Relaxed structures from a DFT study of an interstitial O2 molecule in amorphous InGaZnO4 (cooled at 3 K/ps)

They can include metastable forms and reference structures, such as a clean host or a free molecule. Learned potentials proposed many of the starting structures, and made any amorphous part.

A periodic cell (Ga24In24O98Zn24, net moment 2 μB), relaxed in r2SCAN:
170
Lattice="12.7998 0 0 0 12.7998 0 0 0 12.7998" pbc="T T T"
O 8.57 0.684 0.112
In 1.59 2.457 0.081
O 6.918 11.33 0.055
O 4.103 6.426 0.322
O 6.396 8.671 0.378
O 1.653 11.895 0.355
O 8.18 1.774 0.492
O 9.621 10.457 0.607
O 11.514 12.335 0.712
O 1.849 4.681 0.893
In 9.826 6.468 0.873
O 4.704 3.598 1.009
O 11.348 7.754 0.991
Ga 3.465 8.065 0.962
O 1.65 8.099 1.088
O 12.585 2.013 1.181
O 11.76 4.879 1.215
O 9.041 4.554 1.265
O 4.553 10.821 1.254
Ga 3.644 5.013 1.414
In 3.319 12.564 1.364
O 12.601 9.861 1.503
Ga 0.247 11.611 1.484
O 5.262 0.594 1.557
Zn 9.594 12.256 1.702
O 2.476 1.629 1.815
O 6.508 6.183 1.828
Ga 6.271 11.787 1.777
In 10.776 3.131 1.923
Ga 5.309 2.322 2.172
Ga 0.515 5.129 2.195
Ga 7.542 4.776 2.322
In 10.55 9.251 2.305
O 8.829 7.928 2.418
Zn 6.765 8.334 2.352
O 10.131 1.182 2.515
O 7.049 2.974 2.52
O 4.316 8.209 2.6
O 7.736 12.692 2.597
Ga 0.748 8.622 2.675
In 0.851 1.568 3.146
O 0.516 6.697 3.129
O 6.434 10.386 3.069
O 3.431 5.231 3.207
O 0.346 12.216 3.226
O 10.059 11.081 3.269
In 4.196 10.131 3.43
O 0.616 3.764 3.454
O 3.236 12.007 3.51
In 8.477 1.76 3.713
O 4.646 2.611 3.85
O 11.985 8.83 3.845
O 1.975 9.515 3.825
O 10.099 3.329 4.039
O 7.823 5.098 4.116
In 4.625 6.674 4.113
In 8.089 11.295 4.12
Zn 2.662 3.693 4.206
Zn 8.449 7.096 4.244
In 11.155 12.582 4.316
Zn 3.932 0.822 4.403
O 10.361 6.361 4.369
Ga 11.985 7.087 4.435
O 6.458 7.736 4.351
Zn 6.207 3.795 4.491
O 12.27 1.437 4.745
O 2.258 1.798 4.761
Zn 11.974 3.258 4.89
In 1.433 11.374 4.993
O 9.118 0.157 5.081
O 7.248 2.402 5.293
O 8.23 9.761 5.427
In 9.522 4.77 5.472
O 5.325 5.183 5.484
Zn 1.809 8.376 5.473
O 4.659 10.09 5.535
O 5.437 0.043 5.573
O 3.375 7.319 5.726
O 0.361 7.101 5.869
O 12.173 11.589 5.908
In 6.346 8.983 6.034
O 2.135 4.239 6.087
O 11.915 4.59 6.228
O 8.47 6.521 6.343
Ga 5.926 1.641 6.366
O 2.734 12.403 6.411
Ga 0.793 5.42 6.454
Ga 4.409 11.629 6.549
Zn 4.039 4.31 6.635
O 1.377 9.897 6.583
Zn 6.657 5.925 6.687
O 4.331 2.431 6.845
Zn 8.639 0.581 6.868
In 2.258 1.712 6.867
Zn 12.204 9.831 7.006
Ga 8.997 10.01 7.095
O 10.452 8.987 7.3
O 9.491 4.059 7.521
Ga 3.839 7.307 7.479
O 5.668 7.555 7.459
Zn 12.012 12.713 7.526
Zn 9.724 7.217 7.638
O 7.129 1.416 7.717
O 8.555 11.63 7.77
O 0.479 1.254 7.871
O 7.439 9.345 7.915
O 10.156 0.996 8.11
O 3.816 5.549 8.133
Zn 11.537 4.776 8.176
O 6.442 4.923 8.336
O 0.693 5.602 8.332
O 4.951 11.113 8.251
Zn 1.855 9.873 8.513
Ga 9.887 2.671 8.721
Zn 8.241 4.885 8.826
O 3.089 8.32 8.803
O 0.097 9.033 8.829
O 11.393 11.318 8.757
O 2.283 2.846 8.934
O 10.961 6.438 8.925
Zn 6.823 11.004 8.944
Zn 2.212 4.802 9.084
O 4.491 0.813 9.314
O 8.477 6.805 9.347
In 6.743 7.972 9.326
Zn 12.787 7.182 9.393
O 11.424 3.318 9.474
In 9.583 12.223 9.539
In 6.61 1.858 9.594
Ga 5.056 5.162 9.556
In 0.368 2.244 9.702
Ga 3.985 11.88 9.665
O 2.243 11.347 9.752
O 8.477 3.081 9.911
Ga 11.529 9.789 9.859
Ga 3.601 2.211 10.053
O 5.079 3.379 10.057
O 7.442 12.526 10.072
O 5.452 6.787 10.493
O 3.208 5.365 10.648
Ga 9.922 6.905 10.579
O 6.618 9.629 10.634
In 3.297 7.494 10.714
O 9.721 10.342 10.675
O 11.293 8.141 10.86
O 1.147 7.188 11.165
O 10.478 0.104 11.295
O 4.793 11.625 11.324
Zn 1.127 11.862 11.252
O 0.383 0.985 11.383
O 0.656 3.768 11.359
O 12.431 10.471 11.467
O 10.2 5.372 11.618
Ga 6.383 12.585 11.605
O 6.329 1.595 11.652
O 3.282 2.064 11.807
In 8.749 3.811 11.927
Zn 1.641 5.403 11.854
Zn 11.739 4.274 12
O 6.853 4.617 11.963
Zn 5.345 3.217 12.072
O 8.622 7.416 12.067
O 3.759 8.944 12.123
In 8.2 9.506 12.119
Ga 10.774 11.213 12.107
Ga 5.27 10.042 12.332
Ga 11.599 1.143 12.46
O 10.53 2.722 12.496
In 12.797 8.487 12.476
In 6.328 6.575 12.558

A periodic cell (Ga24In24O98Zn24, net moment 2 μB), relaxed in HSE06:
170
Lattice="12.7998 0 0 0 12.7998 0 0 0 12.7998" pbc="T T T"
O 6.909 11.335 0.045
O 8.509 0.757 0.085
In 1.576 2.448 0.084
O 4.111 6.416 0.344
O 6.404 8.671 0.366
O 1.653 11.898 0.373
O 8.132 1.804 0.506
O 9.618 10.454 0.608
O 11.514 12.338 0.72
O 1.858 4.676 0.901
In 9.796 6.502 0.864
O 4.712 3.59 1.014
O 11.338 7.754 0.98
Ga 3.462 8.051 0.97
O 1.65 8.114 1.088
O 12.572 2.017 1.171
O 11.767 4.861 1.23
O 9.049 4.581 1.257
O 4.551 10.827 1.251
Ga 3.649 4.999 1.423
In 3.311 12.556 1.393
O 12.597 9.859 1.501
Ga 0.243 11.607 1.49
O 5.248 0.591 1.589
Zn 9.615 12.26 1.715
O 2.446 1.609 1.814
O 6.551 6.198 1.806
Ga 6.271 11.792 1.767
In 10.76 3.137 1.914
Ga 5.306 2.322 2.187
Ga 0.522 5.114 2.196
Ga 7.555 4.78 2.32
Zn 6.776 8.326 2.346
In 10.557 9.254 2.296
O 8.846 7.935 2.423
O 10.084 1.223 2.477
O 7.037 2.99 2.544
O 4.305 8.212 2.609
O 7.742 12.686 2.587
Ga 0.747 8.622 2.672
In 0.838 1.56 3.146
O 0.508 6.691 3.11
O 6.434 10.393 3.056
O 3.452 5.233 3.21
O 0.349 12.205 3.234
O 10.07 11.078 3.279
In 4.211 10.129 3.426
O 0.629 3.755 3.452
O 3.241 11.988 3.512
In 8.481 1.764 3.724
O 11.98 8.817 3.826
O 1.967 9.513 3.827
O 4.624 2.605 3.852
O 10.089 3.342 4.038
O 7.831 5.101 4.112
In 4.613 6.681 4.13
In 8.093 11.298 4.098
Zn 2.655 3.684 4.209
Zn 8.452 7.083 4.244
In 11.158 12.553 4.343
Zn 3.912 0.817 4.413
O 10.367 6.364 4.402
Ga 11.99 7.081 4.421
O 6.45 7.731 4.356
Zn 6.206 3.789 4.485
O 12.226 1.438 4.691
O 2.229 1.783 4.777
Zn 11.967 3.265 4.87
In 1.433 11.357 4.993
O 9.119 0.153 5.076
O 7.234 2.384 5.286
O 8.198 9.797 5.427
In 9.521 4.772 5.471
O 5.325 5.18 5.478
Zn 1.808 8.373 5.474
O 4.678 10.093 5.521
O 5.423 0.047 5.577
O 3.39 7.339 5.738
O 0.371 7.084 5.844
O 12.189 11.602 5.92
In 6.343 8.979 6.029
O 2.147 4.258 6.079
O 11.932 4.574 6.232
Ga 5.919 1.635 6.369
O 8.471 6.5 6.353
O 2.735 12.386 6.396
Ga 0.795 5.416 6.452
Ga 4.411 11.622 6.539
Zn 4.042 4.305 6.637
O 1.37 9.894 6.583
Zn 6.646 5.931 6.684
O 4.319 2.419 6.84
Zn 8.635 0.566 6.878
In 2.268 1.685 6.873
Zn 12.197 9.837 7.018
Ga 8.983 10.012 7.085
O 10.439 8.993 7.257
O 9.5 4.048 7.511
Ga 3.851 7.306 7.488
O 5.673 7.565 7.463
Zn 9.732 7.227 7.632
Zn 12.022 12.715 7.553
O 7.12 1.424 7.72
O 8.566 11.621 7.786
O 0.51 1.241 7.894
O 7.435 9.336 7.9
O 10.146 0.992 8.127
O 3.83 5.551 8.133
Zn 11.55 4.777 8.175
O 4.947 11.123 8.242
O 6.449 4.94 8.343
O 0.703 5.613 8.326
Zn 1.852 9.866 8.515
Ga 9.892 2.671 8.722
Zn 8.253 4.891 8.799
O 3.094 8.313 8.808
O 0.089 9.039 8.834
O 11.391 11.314 8.769
O 2.285 2.85 8.947
O 10.963 6.437 8.921
Zn 6.824 10.992 8.942
Zn 2.224 4.805 9.071
O 4.477 0.812 9.328
O 8.488 6.812 9.348
In 6.759 7.966 9.322
O 11.442 3.302 9.447
Zn 12.787 7.185 9.398
In 6.615 1.858 9.595
Ga 5.065 5.168 9.557
In 9.589 12.216 9.55
In 0.382 2.251 9.711
Ga 3.978 11.878 9.655
O 2.241 11.345 9.756
O 8.484 3.09 9.91
Ga 11.541 9.798 9.879
Ga 3.608 2.22 10.061
O 5.086 3.385 10.056
O 7.448 12.522 10.063
O 5.462 6.792 10.492
O 3.214 5.388 10.638
Ga 9.934 6.913 10.573
O 6.652 9.616 10.619
In 3.295 7.502 10.71
O 9.733 10.341 10.685
O 11.305 8.141 10.857
O 1.154 7.192 11.179
O 10.472 0.092 11.308
O 4.8 11.587 11.298
Zn 1.13 11.862 11.266
O 0.371 0.991 11.381
O 0.651 3.771 11.372
O 12.431 10.466 11.486
O 6.298 1.569 11.626
O 10.213 5.389 11.617
Ga 6.369 12.563 11.574
O 3.261 2.091 11.806
In 8.766 3.859 11.905
Zn 1.661 5.394 11.854
Zn 11.74 4.272 12.041
O 6.865 4.624 11.973
Zn 5.36 3.212 12.074
O 8.635 7.432 12.059
O 3.775 8.918 12.132
In 8.202 9.512 12.111
Ga 10.774 11.212 12.117
Ga 5.267 10.037 12.348
Ga 11.587 1.145 12.458
O 10.507 2.725 12.49
In 12.795 8.477 12.481
In 6.313 6.576 12.555

A periodic cell (Ga24In24O98Zn24, charge -1, net moment 1 μB), relaxed in r2SCAN:
170
Lattice="12.7998 0 0 0 12.7998 0 0 0 12.7998" pbc="T T T"
O 8.471 0.645 0.139
In 1.584 2.469 0.086
O 6.941 11.29 0.117
O 4.094 6.452 0.315
O 6.394 8.663 0.377
O 1.657 11.879 0.358
O 8.38 1.876 0.605
O 9.639 10.417 0.565
O 11.516 12.33 0.696
In 9.861 6.404 0.847
O 1.837 4.691 0.89
O 4.679 3.613 1.002
O 11.344 7.738 0.986
Ga 3.479 8.102 0.954
O 1.661 8.127 1.084
O 12.596 1.996 1.193
O 11.733 4.854 1.205
O 9.023 4.528 1.279
O 4.549 10.825 1.273
Ga 3.634 5.039 1.409
In 3.317 12.566 1.364
O 5.254 0.607 1.531
O 12.591 9.859 1.492
Ga 0.237 11.61 1.477
Zn 9.485 12.338 1.601
O 2.48 1.632 1.815
O 6.49 6.185 1.836
Ga 6.255 11.798 1.813
In 10.74 3.078 1.881
Ga 5.288 2.332 2.16
Ga 0.484 5.119 2.183
Ga 7.539 4.792 2.34
In 10.529 9.258 2.277
O 8.823 7.923 2.422
Zn 6.774 8.339 2.352
O 10.187 1.133 2.593
O 7 3.011 2.567
O 4.306 8.22 2.606
Ga 0.741 8.628 2.669
O 7.66 12.731 2.684
In 0.848 1.57 3.148
O 0.502 6.697 3.106
O 6.43 10.376 3.087
O 3.431 5.24 3.204
O 10.021 11.102 3.193
O 0.35 12.218 3.213
In 4.192 10.134 3.45
O 0.622 3.769 3.453
O 3.234 12.008 3.513
In 8.46 1.755 3.694
O 4.616 2.607 3.841
O 11.969 8.832 3.827
O 1.959 9.521 3.835
O 10.081 3.331 4.027
O 7.821 5.121 4.13
In 4.624 6.68 4.113
In 8.108 11.289 4.121
Zn 2.665 3.688 4.197
Zn 8.459 7.108 4.247
In 11.133 12.605 4.247
Zn 3.927 0.819 4.408
O 10.364 6.355 4.377
Ga 11.98 7.093 4.42
O 6.452 7.742 4.358
Zn 6.192 3.788 4.479
O 12.282 1.432 4.765
O 2.252 1.792 4.768
Zn 11.952 3.253 4.862
In 1.411 11.382 4.997
O 9.119 0.155 5.087
O 7.245 2.409 5.297
O 8.244 9.75 5.43
In 9.51 4.766 5.473
O 5.325 5.184 5.48
Zn 1.794 8.389 5.49
O 5.419 0.045 5.585
O 4.652 10.097 5.557
O 3.368 7.332 5.726
O 0.359 7.094 5.852
O 12.148 11.597 5.867
In 6.348 8.993 6.035
O 2.138 4.245 6.076
O 11.915 4.574 6.22
O 8.473 6.533 6.344
Ga 5.924 1.644 6.361
Ga 0.787 5.415 6.441
O 2.726 12.399 6.42
Zn 4.037 4.316 6.632
O 1.361 9.912 6.601
Ga 4.405 11.635 6.581
Zn 6.664 5.927 6.679
O 4.33 2.438 6.84
Zn 8.634 0.574 6.862
In 2.261 1.708 6.87
Zn 12.188 9.882 7.042
Ga 8.998 10.001 7.103
O 10.451 8.979 7.33
O 9.483 4.062 7.53
Ga 3.838 7.314 7.479
O 5.667 7.558 7.451
Zn 11.987 12.741 7.468
O 7.12 1.395 7.714
Zn 9.722 7.205 7.654
O 8.562 11.625 7.772
O 0.486 1.238 7.875
O 7.432 9.351 7.915
O 10.167 1 8.089
O 3.814 5.556 8.129
Zn 11.532 4.761 8.161
O 6.447 4.945 8.337
O 0.689 5.603 8.32
O 4.971 11.123 8.278
Zn 1.861 9.882 8.532
Ga 9.878 2.666 8.725
O 11.421 11.298 8.708
O 3.094 8.322 8.807
O 0.107 9.023 8.846
O 2.273 2.857 8.922
Zn 8.232 4.863 8.878
O 10.959 6.411 8.935
Zn 6.841 11.008 8.989
Zn 2.209 4.814 9.082
O 4.466 0.828 9.287
O 8.477 6.801 9.347
In 6.745 7.968 9.318
Zn 12.778 7.172 9.398
O 11.427 3.307 9.468
In 9.612 12.22 9.521
In 6.583 1.828 9.586
Ga 5.057 5.171 9.553
In 0.372 2.233 9.7
Ga 4.044 11.892 9.726
O 2.301 11.329 9.793
O 8.464 3.057 9.905
Ga 11.518 9.772 9.852
Ga 3.592 2.224 10.044
O 5.065 3.387 10.031
O 7.492 12.534 10.093
O 5.446 6.8 10.487
O 3.204 5.375 10.646
Ga 9.911 6.861 10.593
O 6.651 9.624 10.632
O 9.741 10.328 10.639
In 3.306 7.507 10.728
O 11.286 8.109 10.863
O 10.539 0.079 11.25
O 1.152 7.194 11.167
O 0.651 3.774 11.349
Zn 1.14 11.847 11.254
O 0.42 0.982 11.385
O 4.916 11.69 11.35
O 12.44 10.455 11.453
O 6.329 1.645 11.633
O 10.126 5.304 11.611
Ga 6.58 12.657 11.721
O 3.274 2.095 11.799
Zn 1.632 5.406 11.849
Zn 11.699 4.254 11.915
O 6.83 4.631 11.934
In 8.655 3.628 11.997
Zn 5.327 3.242 12.061
O 8.622 7.392 12.077
O 3.782 8.981 12.116
In 8.216 9.477 12.117
Ga 10.782 11.205 12.094
Ga 5.303 10.084 12.339
Ga 11.617 1.119 12.442
O 10.588 2.697 12.457
In 12.791 8.484 12.474
In 6.343 6.574 12.558

A periodic cell (Ga24In24O98Zn24, charge -1, net moment 1 μB), relaxed in HSE06:
170
Lattice="12.7998 0 0 0 12.7998 0 0 0 12.7998" pbc="T T T"
O 8.46 0.671 0.129
In 1.573 2.462 0.092
O 6.928 11.296 0.114
O 4.103 6.441 0.336
O 6.401 8.665 0.363
O 1.654 11.888 0.375
O 8.359 1.887 0.564
O 9.63 10.419 0.556
O 11.509 12.335 0.697
In 9.831 6.433 0.841
O 1.848 4.689 0.9
O 4.692 3.606 1.006
O 11.33 7.74 0.973
Ga 3.469 8.083 0.964
O 1.655 8.14 1.086
O 12.59 1.996 1.193
O 11.742 4.838 1.224
O 9.042 4.545 1.278
O 4.542 10.833 1.271
Ga 3.643 5.024 1.417
In 3.302 12.562 1.395
O 12.584 9.861 1.489
Ga 0.227 11.611 1.48
O 5.232 0.603 1.566
Zn 9.479 12.357 1.597
O 2.455 1.62 1.818
O 6.54 6.195 1.807
Ga 6.252 11.809 1.808
In 10.734 3.077 1.884
Ga 5.29 2.332 2.171
Ga 0.494 5.11 2.187
Ga 7.553 4.787 2.333
Zn 6.784 8.329 2.343
In 10.53 9.267 2.264
O 8.838 7.93 2.424
O 10.16 1.155 2.59
O 7 3.016 2.577
O 4.288 8.225 2.618
Ga 0.733 8.633 2.666
O 7.658 12.735 2.681
O 0.491 6.696 3.09
O 6.428 10.387 3.074
In 0.842 1.568 3.153
O 3.453 5.245 3.206
O 10.024 11.109 3.186
O 0.348 12.217 3.215
In 4.202 10.136 3.446
O 0.633 3.765 3.453
O 3.235 11.993 3.515
In 8.453 1.756 3.707
O 4.603 2.606 3.841
O 11.954 8.821 3.804
O 1.941 9.524 3.839
O 10.072 3.338 4.03
O 7.824 5.118 4.123
In 4.604 6.692 4.136
In 8.113 11.291 4.097
Zn 2.657 3.688 4.203
Zn 8.46 7.093 4.243
In 11.125 12.606 4.247
Zn 3.909 0.818 4.414
O 10.365 6.353 4.404
Ga 11.978 7.09 4.406
O 6.439 7.737 4.358
Zn 6.189 3.788 4.476
O 12.256 1.438 4.73
O 2.232 1.786 4.786
Zn 11.949 3.263 4.85
In 1.396 11.371 4.997
O 9.111 0.15 5.083
O 7.227 2.398 5.294
O 8.213 9.782 5.424
In 9.505 4.765 5.471
O 5.321 5.186 5.477
Zn 1.784 8.393 5.493
O 4.67 10.1 5.543
O 5.402 0.053 5.59
O 3.375 7.358 5.741
O 0.361 7.085 5.828
O 12.149 11.619 5.862
In 6.345 8.988 6.026
O 2.15 4.277 6.066
O 11.929 4.566 6.225
O 8.474 6.511 6.349
Ga 5.915 1.64 6.367
Ga 0.787 5.419 6.44
O 2.723 12.381 6.404
Zn 4.037 4.313 6.636
O 1.343 9.916 6.603
Ga 4.404 11.628 6.569
Zn 6.654 5.931 6.68
O 4.317 2.429 6.839
Zn 8.626 0.556 6.872
In 2.272 1.676 6.879
Zn 12.171 9.899 7.054
Ga 8.983 10 7.088
O 10.436 8.981 7.285
O 9.488 4.048 7.519
Ga 3.847 7.314 7.489
O 5.669 7.566 7.453
Zn 11.992 12.75 7.48
Zn 9.728 7.211 7.649
O 7.11 1.402 7.718
O 8.569 11.612 7.786
O 0.517 1.223 7.898
O 7.428 9.336 7.894
O 10.156 0.992 8.097
O 3.827 5.558 8.131
Zn 11.545 4.761 8.162
O 6.452 4.96 8.345
O 0.7 5.615 8.315
O 4.968 11.136 8.267
Zn 1.855 9.876 8.535
Ga 9.884 2.662 8.721
O 11.423 11.29 8.707
O 3.098 8.319 8.814
O 2.279 2.86 8.94
Zn 8.241 4.861 8.857
O 10.96 6.407 8.933
O 0.1 9.026 8.852
Zn 6.842 10.991 8.986
Zn 2.22 4.816 9.069
O 4.458 0.829 9.306
O 8.488 6.801 9.349
In 6.763 7.958 9.311
O 11.447 3.284 9.433
Zn 12.778 7.174 9.404
In 9.62 12.209 9.524
In 6.59 1.825 9.59
Ga 5.063 5.177 9.556
In 0.386 2.239 9.71
Ga 4.039 11.89 9.715
O 2.301 11.327 9.798
O 8.475 3.058 9.906
Ga 11.53 9.778 9.869
O 5.076 3.394 10.039
Ga 3.602 2.234 10.061
O 7.501 12.528 10.083
O 5.458 6.803 10.487
O 3.21 5.399 10.636
Ga 9.922 6.861 10.589
O 6.693 9.607 10.61
O 9.758 10.328 10.643
In 3.305 7.515 10.725
O 11.294 8.106 10.86
O 10.548 0.07 11.245
O 1.16 7.197 11.183
O 4.927 11.646 11.322
Zn 1.146 11.847 11.268
O 0.412 0.988 11.383
O 0.646 3.779 11.363
O 12.44 10.449 11.469
O 6.297 1.61 11.614
O 10.138 5.316 11.619
Ga 6.566 12.628 11.689
O 3.251 2.112 11.803
O 6.856 4.635 11.947
Zn 1.656 5.398 11.85
In 8.684 3.656 11.984
Zn 11.712 4.265 11.987
Zn 5.366 3.241 12.069
O 8.629 7.403 12.07
O 3.791 8.955 12.128
In 8.217 9.478 12.106
Ga 10.783 11.207 12.098
Ga 11.613 1.12 12.437
Ga 5.291 10.081 12.367
O 10.586 2.698 12.463
In 12.787 8.474 12.478
In 6.34 6.576 12.55

A periodic cell (Ga24In24O98Zn24, charge -2), relaxed in r2SCAN:
170
Lattice="12.7998 0 0 0 12.7998 0 0 0 12.7998" pbc="T T T"
O 7.071 11.478 0.085
In 1.692 2.646 0.174
O 1.678 11.825 0.293
O 4.354 6.458 0.384
O 6.383 8.796 0.397
O 9.711 10.46 0.582
O 11.604 12.303 0.673
O 4.425 3.401 0.818
O 1.95 4.731 0.875
In 10.004 6.125 0.899
O 11.146 7.799 0.882
Ga 3.556 8.063 0.922
O 12.643 1.996 1.097
O 1.732 8.043 1.066
O 4.576 10.856 1.156
In 3.348 12.594 1.193
O 9.122 4.181 1.25
O 11.805 4.905 1.276
O 5.279 0.633 1.41
O 7.929 6.505 1.386
O 12.709 9.801 1.46
Ga 0.308 11.584 1.461
Ga 3.982 5.046 1.573
Zn 9.609 12.278 1.602
O 2.488 1.594 1.802
Ga 6.248 11.859 1.765
In 10.876 3.091 1.877
Ga 5.335 2.353 2.064
Ga 7.527 4.82 2.181
Ga 0.638 5.135 2.188
O 7.101 2.891 2.256
In 10.724 9.35 2.283
O 10.139 1.188 2.392
Zn 6.447 8.659 2.431
O 5.669 5.257 2.547
O 7.808 12.654 2.508
O 4.377 8.28 2.586
O 8.271 9.3 2.646
Ga 0.865 8.581 2.673
In 0.888 1.523 3.119
O 0.511 6.715 3.081
O 3.124 5.332 3.213
O 6.169 10.669 3.217
O 10.218 11.169 3.217
O 0.363 12.185 3.204
O 9.183 8.305 3.262
O 0.612 3.719 3.4
O 3.191 12.073 3.436
In 4.103 10.202 3.494
In 8.444 1.746 3.578
O 4.626 2.639 3.725
O 2.029 9.519 3.842
O 12.12 8.851 3.854
O 10.151 3.227 4.047
O 7.912 5.067 4
In 8.185 11.136 3.954
In 4.637 6.575 4.08
Zn 2.655 3.702 4.18
Zn 3.956 0.858 4.308
Zn 6.161 3.922 4.29
Zn 8.265 7.007 4.34
In 11.141 12.644 4.322
O 10.449 6.278 4.361
Ga 12.017 7.095 4.419
O 6.382 7.793 4.377
O 12.337 1.424 4.733
O 2.287 1.818 4.731
Zn 12.009 3.257 4.847
O 9.097 0.159 5.016
In 1.41 11.412 5.002
O 7.19 2.475 5.119
In 9.521 4.703 5.385
O 5.362 5.184 5.54
Zn 1.861 8.384 5.513
O 5.383 0.11 5.556
O 8.065 9.935 5.572
O 4.56 10.113 5.629
O 3.426 7.318 5.745
O 0.422 7.081 5.844
O 12.168 11.627 5.925
O 2.184 4.208 6.111
In 6.27 9.018 6.107
O 12.023 4.534 6.233
Ga 5.965 1.714 6.277
O 8.462 6.437 6.298
O 2.69 12.437 6.436
Ga 0.857 5.414 6.456
O 1.371 9.919 6.573
Ga 4.388 11.708 6.565
Zn 4.087 4.316 6.672
Zn 8.659 0.563 6.816
In 2.284 1.777 6.827
O 4.362 2.44 6.844
Zn 6.655 5.905 6.789
Zn 12.193 9.868 6.993
Ga 8.953 10.055 7.167
O 10.425 9.024 7.28
O 9.555 4.032 7.471
Zn 9.747 7.21 7.536
Ga 3.904 7.309 7.496
O 5.734 7.549 7.536
Zn 12.044 12.757 7.543
O 7.188 1.516 7.634
O 0.498 1.335 7.831
O 8.564 11.69 7.84
O 7.444 9.38 8.047
O 10.202 1.01 8.098
Zn 11.559 4.792 8.108
O 3.849 5.559 8.178
O 0.739 5.629 8.332
O 4.963 11.227 8.271
O 6.418 4.753 8.365
Zn 1.886 9.919 8.502
Ga 9.944 2.682 8.698
Zn 8.253 4.814 8.771
O 3.09 8.334 8.781
O 0.109 9.073 8.802
O 11.421 11.375 8.789
O 2.361 2.879 8.941
O 11.001 6.449 8.858
Zn 6.81 11.067 8.998
Zn 2.232 4.828 9.123
O 8.515 6.705 9.117
O 4.629 0.917 9.381
Zn 12.796 7.212 9.363
In 6.647 1.91 9.547
O 11.476 3.362 9.495
In 6.921 8.012 9.521
Ga 5.085 5.173 9.603
In 9.603 12.288 9.579
In 0.466 2.237 9.706
Ga 4.06 11.988 9.725
Ga 11.519 9.796 9.837
O 2.333 11.382 9.751
O 8.531 3.086 9.879
Ga 3.615 2.228 10.134
O 7.425 12.646 10.067
O 5.08 3.397 10.228
O 5.497 6.804 10.488
Ga 9.867 6.915 10.482
O 9.726 10.364 10.628
O 3.219 5.401 10.692
In 3.337 7.518 10.686
O 6.504 9.788 10.672
O 11.28 8.12 10.799
O 1.148 7.214 11.15
O 0.149 0.824 11.161
Zn 1.135 11.896 11.201
O 0.672 3.786 11.336
O 12.437 10.441 11.439
O 4.871 11.847 11.402
O 10.221 0.098 11.473
Zn 11.595 4.166 11.497
O 8.334 7.677 11.47
O 10.091 5.398 11.595
O 2.902 1.638 11.659
Ga 6.53 12.769 11.701
O 6.785 1.812 11.773
Zn 1.632 5.458 11.898
In 8.657 3.518 12.018
O 6.952 4.711 12.043
Zn 5.583 3.362 12.147
O 3.771 8.974 12.079
In 8.186 9.655 12.148
Ga 10.805 11.211 12.077
Ga 5.258 10.13 12.257
Ga 11.601 1.107 12.423
O 10.573 2.681 12.359
In 12.763 8.45 12.462
In 6.566 6.729 12.555
